Relaxed structures from a DFT study of interstitial C at the 90° Shockley partial in Si (Fd-3m)

They can include metastable forms and reference structures, such as a clean host or a free molecule. Learned potentials proposed many of the starting structures, and made any amorphous part.

The defect in the dipole's cell (CSi576), relaxed in r2SCAN:
577
Lattice="18.8602 -18.9094 0.0129 21.0645 18.9094 -0.0214 0 0 15.3992" pbc="T T T"
Si 19.635 -16.148 0.011
Si 21.824 -15.346 0.016
Si 15.061 -13.003 0.011
Si 21.736 -12.989 0.013
Si 17.284 -12.207 0.015
Si 23.921 -12.16 0.014
Si 10.548 -9.86 0.018
Si 17.259 -9.84 0.013
Si 23.9 -9.818 0.012
Si 19.486 -9.055 0.014
Si 19.52 -6.694 0.016
Si 26.133 -6.697 0.009
Si 8.259 -5.88 0.009
Si 15.072 -5.895 0.008
Si 21.748 -5.904 0.014
Si 28.344 -5.926 0.032
Si 28.391 -3.581 0.047
Si 15.171 -3.529 0.008
Si 21.856 -3.546 0.017
Si 3.676 -2.754 0.014
Si 17.447 -2.758 0.01
Si 24.089 -2.756 0.011
Si 17.743 -0.409 0.019
Si 24.382 -0.406 -0.004
Si 1.074 0.398 0.014
Si 19.982 0.396 0.006
Si 20.262 2.746 0.014
Si 26.997 2.719 0.009
Si 33.993 2.696 0.002
Si 7.337 2.792 0.001
Si 13.744 2.892 0.02
Si 22.511 3.544 0.017
Si 36.208 3.538 -0.002
Si 15.955 3.599 0.011
Si 29.352 5.845 0.034
Si 16.018 5.933 0.01
Si 22.619 5.903 0.01
Si 31.604 6.649 0.002
Si 18.228 6.706 0.006
Si 24.862 6.683 0.016
Si 24.893 9.049 0.006
Si 11.643 9.062 -0.009
Si 18.25 9.053 0.002
Si 13.852 9.812 0.023
Si 20.456 9.849 -0.002
Si 27.128 9.832 0.014
Si 20.421 12.205 -0.01
Si 27.103 12.208 -0.001
Si 22.629 12.997 -0.009
Si 22.533 15.355 -0.017
Si 30.591 -2.82 0.141
Si 3.341 -0.396 0.073
Si 7.626 0.429 0.07
Si 29.31 3.456 0.069
Si 13.831 12.143 0.053
Si 13.349 0.61 0.267
Si 31.175 -0.616 0.81
Si 11.134 0.616 1.257
Si 33.373 -0.608 1.7
Si 11.721 -3.422 1.808
Si 10.577 2.867 1.762
Si 16.316 -16.147 1.93
Si 18.518 -15.346 1.937
Si 18.419 -12.989 1.936
Si 25.022 -12.959 1.924
Si 13.893 -12.255 1.936
Si 20.627 -12.198 1.936
Si 13.892 -9.861 1.93
Si 20.597 -9.842 1.935
Si 27.187 -9.821 1.91
Si 16.132 -9.062 1.94
Si 29.405 -9.098 1.929
Si 9.431 -9.035 1.944
Si 22.805 -9.042 1.938
Si 29.402 -6.778 1.937
Si 16.168 -6.686 1.944
Si 22.835 -6.692 1.939
Si 9.435 -6.631 1.931
Si 18.416 -5.908 1.942
Si 25.05 -5.91 1.933
Si 11.688 -5.82 1.871
Si 25.138 -3.558 1.94
Si 4.832 -3.531 1.943
Si 18.521 -3.545 1.948
Si 33.753 -2.908 1.923
Si 20.772 -2.753 1.941
Si 14.06 -2.701 1.913
Si 21.024 -0.399 1.942
Si 27.579 -0.424 1.934
Si 23.28 0.398 1.913
Si 37.667 0.398 1.861
Si 16.97 2.748 1.94
Si 23.612 2.746 1.94
Si 4.071 2.762 1.93
Si 32.721 3.382 1.927
Si 19.195 3.543 1.941
Si 25.901 3.514 1.95
Si 6.223 3.608 1.904
Si 12.711 3.728 1.924
Si 32.717 5.801 1.92
Si 19.3 5.898 1.932
Si 25.981 5.886 1.942
Si 12.735 6.034 1.932
Si 14.952 6.728 1.935
Si 21.523 6.697 1.934
Si 8.341 6.767 1.864
Si 28.264 9.041 1.943
Si 14.959 9.054 1.941
Si 21.557 9.057 1.926
Si 17.155 9.843 1.925
Si 23.78 9.85 1.928
Si 17.119 12.187 1.916
Si 23.755 12.214 1.92
Si 19.308 12.991 1.913
Si 25.978 13.013 1.923
Si 19.207 15.343 1.898
Si 21.392 16.147 1.902
Si 21.052 18.502 1.893
Si 31.595 -6.014 2.009
Si 27.351 -2.784 1.97
Si 7.056 -2.703 1.954
Si 14.531 -0.373 2.014
Si 4.472 0.416 1.994
Si 16.751 0.396 1.968
Si 30.369 2.653 2.043
Si 28.244 6.646 1.97
Si 31.574 -3.688 2.061
Si 6.786 -0.337 2.105
Si 29.771 0.353 2.366
Si 11.233 -0.341 3.466
Si 34.312 0.352 3.67
Si 9.465 3.682 3.696
Si 26.089 -9.071 3.843
Si 12.777 -9.028 3.847
Si 12.794 -6.629 3.826
Si 10.659 -2.647 3.755
Si 36.597 -0.414 3.771
Si 1.08 0.404 3.823
Si 26.511 0.371 3.835
Si 33.991 2.711 3.821
Si 13.685 2.781 3.831
Si 36.212 3.538 3.828
Si 9.448 6.006 3.766
Si 18.242 9.033 3.845
Si 20.448 9.838 3.849
Si 20.416 12.195 3.838
Si 27.144 12.262 3.847
Si 22.62 12.989 3.841
Si 22.519 15.346 3.829
Si 18.115 16.144 3.826
Si 19.641 -16.145 3.862
Si 21.827 -15.342 3.867
Si 15.066 -13.006 3.855
Si 21.731 -12.992 3.862
Si 17.289 -12.21 3.86
Si 23.923 -12.195 3.859
Si 10.548 -9.866 3.863
Si 23.89 -9.852 3.859
Si 17.264 -9.846 3.86
Si 19.489 -9.059 3.861
Si 19.524 -6.7 3.862
Si 26.093 -6.743 3.856
Si 28.308 -6.041 3.858
Si 15.057 -5.869 3.867
Si 21.748 -5.904 3.863
Si 8.322 -5.798 3.864
Si 28.328 -3.734 3.87
Si 34.83 -3.623 3.865
Si 15.13 -3.492 3.875
Si 21.851 -3.549 3.864
Si 8.309 -3.384 3.853
Si 3.653 -2.763 3.857
Si 24.076 -2.758 3.862
Si 17.425 -2.745 3.875
Si 3.318 -0.404 3.857
Si 17.718 -0.395 3.937
Si 24.292 -0.402 3.855
Si 13.431 0.424 3.907
Si 19.984 0.397 3.898
Si 20.27 2.748 3.868
Si 26.981 2.704 3.9
Si 7.291 2.893 3.856
Si 15.905 3.542 3.86
Si 22.519 3.545 3.864
Si 29.353 5.834 3.921
Si 15.998 5.891 3.856
Si 22.626 5.909 3.858
Si 31.607 6.639 3.854
Si 18.211 6.683 3.854
Si 24.87 6.696 3.86
Si 11.642 6.769 3.854
Si 11.64 9.088 3.859
Si 24.907 9.07 3.853
Si 13.86 9.804 3.869
Si 27.147 9.872 3.858
Si 13.849 12.126 3.89
Si 16.026 12.946 3.853
Si 30.466 -2.876 4
Si 29.317 3.436 3.989
Si 7.697 0.603 4.122
Si 29.888 -0.633 4.534
Si 9.901 0.607 5.124
Si 27.697 -0.615 5.577
Si 10.441 2.85 5.63
Si 11.711 -3.432 5.741
Si 33.448 -0.432 5.669
Si 37.712 0.402 5.694
Si 8.354 6.746 5.716
Si 19.229 15.342 5.749
Si 21.108 18.512 5.736
Si 16.3 -16.151 5.779
Si 18.507 -15.353 5.787
Si 18.413 -12.995 5.788
Si 25.02 -12.945 5.797
Si 13.942 -12.202 5.781
Si 20.621 -12.206 5.789
Si 20.588 -9.851 5.789
Si 13.917 -9.826 5.77
Si 27.194 -9.831 5.763
Si 22.796 -9.059 5.784
Si 29.401 -9.07 5.794
Si 9.429 -9.041 5.789
Si 16.153 -9.045 5.783
Si 16.184 -6.678 5.782
Si 22.819 -6.713 5.789
Si 29.401 -6.748 5.801
Si 9.434 -6.64 5.786
Si 31.61 -6.021 5.82
Si 18.43 -5.904 5.787
Si 25.03 -5.944 5.783
Si 11.682 -5.829 5.765
Si 25.09 -3.609 5.791
Si 4.814 -3.546 5.777
Si 18.538 -3.546 5.789
Si 27.299 -2.9 5.779
Si 20.789 -2.75 5.793
Si 33.712 -2.8 5.759
Si 7.024 -2.705 5.769
Si 14.02 -2.695 5.823
Si 21.068 -0.401 5.811
Si 4.301 0.407 5.815
Si 23.308 0.405 5.803
Si 16.955 2.745 5.792
Si 4.072 2.773 5.78
Si 23.6 2.755 5.797
Si 19.19 3.538 5.789
Si 25.873 3.532 5.802
Si 32.862 3.514 5.78
Si 6.231 3.629 5.8
Si 12.655 3.581 5.758
Si 12.701 5.926 5.765
Si 19.296 5.897 5.783
Si 25.971 5.9 5.792
Si 32.786 5.888 5.772
Si 14.92 6.675 5.778
Si 21.522 6.69 5.783
Si 28.225 6.679 5.811
Si 14.948 9.008 5.78
Si 21.555 9.051 5.776
Si 28.256 9.061 5.788
Si 17.15 9.806 5.771
Si 23.778 9.842 5.778
Si 17.132 12.146 5.76
Si 23.748 12.206 5.767
Si 19.313 12.984 5.762
Si 25.969 13 5.77
Si 21.411 16.149 5.757
Si 31.591 -3.699 5.854
Si 6.514 -0.372 5.88
Si 16.589 0.404 5.86
Si 30.64 2.687 5.883
Si 14.265 -0.334 5.954
Si 31.272 0.377 6.084
Si 9.807 -0.372 7.31
Si 34.834 -3.643 7.648
Si 10.407 -2.679 7.597
Si 36.729 -0.411 7.643
Si 26.787 0.335 7.595
Si 34.523 0.37 7.576
Si 9.461 3.674 7.589
Si 9.439 5.996 7.644
Si 19.635 -16.147 7.716
Si 21.824 -15.347 7.718
Si 15.072 -12.993 7.712
Si 21.736 -12.99 7.714
Si 17.293 -12.199 7.715
Si 23.921 -12.161 7.714
Si 10.551 -9.857 7.715
Si 17.265 -9.834 7.714
Si 23.899 -9.819 7.712
Si 12.787 -9.047 7.697
Si 19.491 -9.05 7.715
Si 26.107 -9.04 7.689
Si 12.817 -6.662 7.676
Si 19.525 -6.689 7.718
Si 26.131 -6.7 7.706
Si 8.258 -5.879 7.709
Si 15.074 -5.893 7.709
Si 21.754 -5.899 7.717
Si 28.345 -5.94 7.725
Si 28.391 -3.597 7.731
Si 8.182 -3.506 7.697
Si 15.172 -3.528 7.71
Si 21.863 -3.54 7.723
Si 3.677 -2.753 7.718
Si 17.448 -2.756 7.714
Si 24.1 -2.751 7.718
Si 17.747 -0.407 7.726
Si 24.462 -0.408 7.673
Si 1.073 0.399 7.73
Si 19.989 0.396 7.718
Si 20.264 2.747 7.718
Si 27.029 2.7 7.689
Si 34.019 2.707 7.703
Si 7.335 2.791 7.701
Si 13.742 2.892 7.72
Si 22.515 3.543 7.723
Si 29.335 3.451 7.738
Si 15.952 3.6 7.713
Si 36.226 3.551 7.698
Si 29.363 5.845 7.716
Si 16.016 5.934 7.711
Si 22.619 5.903 7.713
Si 11.643 6.739 7.686
Si 18.226 6.707 7.707
Si 24.862 6.683 7.718
Si 31.611 6.653 7.695
Si 24.892 9.05 7.707
Si 11.642 9.062 7.693
Si 18.25 9.052 7.703
Si 13.863 9.783 7.702
Si 20.456 9.85 7.7
Si 27.127 9.835 7.717
Si 13.854 12.103 7.708
Si 20.423 12.205 7.692
Si 27.101 12.21 7.701
Si 16.032 12.929 7.671
Si 22.63 12.999 7.694
Si 22.535 15.357 7.689
Si 18.121 16.133 7.667
Si 30.61 -2.889 7.806
Si 3.34 -0.395 7.781
Si 7.62 0.428 7.769
Si 13.345 0.611 7.968
Si 31.181 -0.64 8.207
Si 11.13 0.616 8.957
Si 33.335 -0.624 9.316
Si 11.72 -3.422 9.507
Si 10.575 2.867 9.462
Si 16.316 -16.147 9.638
Si 18.518 -15.344 9.642
Si 18.42 -12.987 9.638
Si 25.022 -12.958 9.625
Si 13.9 -12.247 9.635
Si 20.629 -12.196 9.638
Si 13.896 -9.856 9.63
Si 20.601 -9.839 9.636
Si 27.186 -9.821 9.61
Si 16.136 -9.058 9.64
Si 29.401 -9.094 9.632
Si 9.431 -9.035 9.642
Si 22.81 -9.038 9.639
Si 29.401 -6.772 9.64
Si 16.171 -6.682 9.644
Si 22.844 -6.688 9.64
Si 9.435 -6.632 9.629
Si 18.42 -5.905 9.643
Si 25.062 -5.903 9.634
Si 11.688 -5.82 9.57
Si 25.161 -3.55 9.645
Si 4.831 -3.531 9.647
Si 18.527 -3.541 9.649
Si 33.78 -2.911 9.586
Si 14.058 -2.7 9.612
Si 20.781 -2.749 9.645
Si 21.066 -0.398 9.637
Si 27.648 -0.425 9.647
Si 23.347 0.388 9.608
Si 37.679 0.399 9.613
Si 23.631 2.74 9.637
Si 4.071 2.763 9.633
Si 16.968 2.752 9.642
Si 32.744 3.402 9.62
Si 19.194 3.545 9.642
Si 25.924 3.495 9.64
Si 6.223 3.609 9.606
Si 12.71 3.728 9.624
Si 32.725 5.815 9.617
Si 19.298 5.899 9.634
Si 25.991 5.871 9.632
Si 12.734 6.035 9.633
Si 14.951 6.731 9.636
Si 21.522 6.698 9.635
Si 8.34 6.766 9.565
Si 28.268 9.033 9.639
Si 14.957 9.056 9.641
Si 21.556 9.058 9.628
Si 17.154 9.842 9.626
Si 23.78 9.849 9.629
Si 17.119 12.185 9.618
Si 23.754 12.214 9.622
Si 19.309 12.989 9.617
Si 25.978 13.012 9.626
Si 19.208 15.34 9.604
Si 21.392 16.146 9.611
Si 21.06 18.503 9.625
Si 31.625 -6.106 9.663
Si 31.653 -3.809 9.659
Si 27.386 -2.78 9.664
Si 7.055 -2.703 9.656
Si 14.529 -0.373 9.713
Si 4.473 0.416 9.699
Si 16.747 0.399 9.669
Si 30.4 2.691 9.718
Si 28.253 6.633 9.663
Si 6.786 -0.337 9.807
Si 29.888 0.379 9.795
Si 11.232 -0.341 11.165
Si 34.172 0.318 11.374
Si 9.466 3.683 11.397
Si 26.103 -9.051 11.543
Si 12.778 -9.026 11.547
Si 12.794 -6.628 11.525
Si 10.659 -2.647 11.455
Si 36.514 -0.422 11.48
Si 1.09 0.406 11.54
Si 33.964 2.697 11.528
Si 13.684 2.781 11.531
Si 36.193 3.526 11.53
Si 9.449 6.007 11.466
Si 18.238 9.036 11.549
Si 24.911 9.063 11.548
Si 20.412 12.194 11.543
Si 27.146 12.255 11.546
Si 22.618 12.987 11.543
Si 22.515 15.344 11.535
Si 18.1 16.146 11.526
Si 19.643 -16.143 11.566
Si 21.83 -15.338 11.569
Si 15.056 -13.014 11.557
Si 21.735 -12.986 11.563
Si 17.282 -12.215 11.56
Si 23.929 -12.185 11.559
Si 10.549 -9.864 11.562
Si 17.262 -9.849 11.56
Si 23.9 -9.838 11.559
Si 19.489 -9.06 11.561
Si 19.527 -6.7 11.562
Si 26.118 -6.716 11.559
Si 28.335 -5.982 11.568
Si 15.057 -5.868 11.566
Si 21.753 -5.902 11.563
Si 8.322 -5.8 11.564
Si 28.38 -3.649 11.59
Si 34.814 -3.62 11.559
Si 15.13 -3.492 11.573
Si 21.865 -3.547 11.564
Si 8.309 -3.386 11.553
Si 30.641 -3.034 11.599
Si 3.651 -2.764 11.561
Si 24.096 -2.757 11.567
Si 17.425 -2.744 11.573
Si 3.325 -0.404 11.567
Si 17.724 -0.395 11.628
Si 24.356 -0.408 11.561
Si 13.429 0.425 11.605
Si 19.995 0.396 11.584
Si 26.599 0.369 11.582
Si 20.275 2.747 11.563
Si 27.003 2.707 11.601
Si 7.292 2.894 11.557
Si 15.902 3.549 11.562
Si 22.526 3.541 11.557
Si 29.363 5.821 11.614
Si 15.994 5.899 11.561
Si 22.63 5.905 11.554
Si 31.609 6.644 11.552
Si 18.209 6.685 11.556
Si 24.877 6.687 11.552
Si 11.641 6.771 11.554
Si 11.638 9.09 11.561
Si 13.859 9.804 11.575
Si 20.445 9.838 11.551
Si 27.15 9.863 11.556
Si 13.845 12.125 11.6
Si 16.02 12.948 11.552
Si 29.332 3.421 11.692
Si 30.311 -0.773 11.771
Si 7.701 0.604 11.822
Si 9.904 0.608 12.825
Si 33.159 -0.485 13.34
C 29.478 -0.393 13.283
Si 10.443 2.851 13.329
Si 11.711 -3.433 13.44
Si 37.67 0.392 13.384
Si 8.355 6.748 13.416
Si 21.083 18.509 13.433
Si 16.288 -16.157 13.478
Si 18.498 -15.357 13.487
Si 18.408 -12.998 13.488
Si 25.021 -12.943 13.497
Si 13.935 -12.202 13.482
Si 20.618 -12.207 13.489
Si 20.589 -9.852 13.488
Si 13.915 -9.827 13.47
Si 27.194 -9.829 13.463
Si 22.798 -9.057 13.484
Si 29.397 -9.066 13.494
Si 9.429 -9.044 13.49
Si 16.151 -9.046 13.482
Si 16.184 -6.679 13.48
Si 22.824 -6.711 13.489
Si 29.394 -6.743 13.509
Si 9.434 -6.643 13.485
Si 31.601 -6.025 13.542
Si 18.429 -5.905 13.485
Si 25.036 -5.937 13.485
Si 11.682 -5.829 13.464
Si 25.119 -3.603 13.49
Si 4.816 -3.549 13.476
Si 18.538 -3.547 13.485
Si 20.789 -2.751 13.487
Si 27.318 -2.836 13.509
Si 33.695 -2.804 13.462
Si 7.026 -2.706 13.469
Si 14.02 -2.695 13.521
Si 27.689 -0.525 13.458
Si 21.069 -0.401 13.497
Si 4.313 0.41 13.516
Si 23.307 0.402 13.485
Si 16.956 2.745 13.489
Si 4.076 2.774 13.48
Si 23.603 2.753 13.492
Si 19.191 3.537 13.484
Si 25.875 3.533 13.498
Si 32.849 3.522 13.487
Si 6.233 3.631 13.5
Si 12.657 3.582 13.457
Si 12.702 5.926 13.464
Si 19.297 5.896 13.48
Si 25.972 5.898 13.489
Si 32.779 5.892 13.474
Si 14.917 6.687 13.486
Si 21.524 6.688 13.479
Si 28.229 6.666 13.51
Si 14.94 9.025 13.497
Si 21.556 9.049 13.474
Si 28.259 9.052 13.487
Si 17.145 9.812 13.474
Si 23.781 9.836 13.474
Si 17.12 12.154 13.465
Si 23.75 12.201 13.465
Si 19.303 12.987 13.464
Si 25.971 12.996 13.468
Si 19.209 15.345 13.453
Si 21.396 16.148 13.458
Si 31.59 -3.707 13.607
Si 6.523 -0.372 13.581
Si 16.59 0.404 13.552
Si 30.624 2.71 13.62
Si 14.266 -0.335 13.65
Si 30.909 0.384 14.073
Si 9.811 -0.372 15.011
Si 34.381 0.342 15.218
Si 10.409 -2.679 15.297
Si 36.635 -0.413 15.306
Si 9.462 3.675 15.289
Si 9.44 5.998 15.343
Si 12.785 -9.049 15.397
Si 26.108 -9.036 15.39
Si 12.816 -6.664 15.376
Si 34.803 -3.633 15.372
Si 8.185 -3.507 15.397
Si 26.649 0.373 15.358
Si 11.645 6.739 15.384
Si 16.018 12.939 15.378
Si 18.094 16.14 15.37
